Computed properties of Li8O2Br3Cl (Amm2)

Li8O2Br3Cl was built from Li4OBr2 (I4/mmm; itself a constructed crystal) by replacing 25% of the Br by Cl in an ordered pattern.

How was it computed?
Structure relaxed by HSE06 in the program VASP. Relaxed separately: r2SCAN (VASP).

Computing times, on virtual CPUs of a shared Intel Xeon server
Method | k-points | One run
HSE06 (VASP) | 3×3×3 | 5 min on 6 CPUs
r2SCAN (VASP) | 4×5×5 | 5.3 min on 1 CPU
LAK (VASP) | 4×5×5 | 15 min on 1 CPU
CAM-B3LYP (VASP) | 3×3×3 | 3.7 min on 8 CPUs
One run is the wall time to compute the 14-atom cell from scratch, at fixed geometry with those k-points, plus any analysis of its bands, orbitals and charges, which differs between methods. Semilocal runs correct the energies, forces and stresses of HSE06 (VASP) for a coarse k-mesh, and a single run's time leaves them out.

The formation energy's elemental references include the Br2 molecule. The HSE06 k-mesh is coarse, which can put its gap about 0.05 eV off.

Where are the atoms?
The crystal is orthorhombic (Amm2). Its primitive cell in fractional coordinates:
a, b, c = 5.481, 5.48, 7.336 Å; α, β, γ = 111.93°, 90°, 90°
Li 0.7523 0.2497 0.9945
Li 0.2477 0.7448 0.9945
Li 0.2477 0.2497 0.9945
Li 0.7523 0.7448 0.9945
Li 0 0.1375 0.2749
Li 0.5 0.6369 0.2737
Li 0.5 0.3604 0.7208
Li 0 0.8607 0.7215
O 0 0.9994 0.9987
O 0.5 0.499 0.9979
Cl 0 0.358 0.716
Br 0.5 0.8476 0.6952
Br 0.5 0.1559 0.3117
Br 0 0.6556 0.3113

What does the calculation predict?
Band gap (eV): HSE06 gives 6.12, r2SCAN gives 5.53
Formation energy (eV/atom): HSE06 gives −1.827, r2SCAN gives −1.954
Volume per atom (Å³): HSE06 gives 14.60, r2SCAN gives 14.48
Harmonic-mean electron mass (m_e): r2SCAN gives 0.481

In HSE06 the gap is indirect; the conduction edge is mainly Br s and Li s. CAM-B3LYP typically makes a semiconductor's gap 2.5 eV too wide. The hybrid CAM-B3LYP in the program VASP disagrees on the band gap, giving 9.27 eV.

What is known of its stability?
At 0 K, the machine-learned potential MACE-MPA-0 finds it unstable, with imaginary vibration at the zone centre (down to 34i cm⁻¹). Its HSE06 energy of mixing from Li4OBr2 and Li4OCl2 in the I4/mmm structure is +3 meV/atom.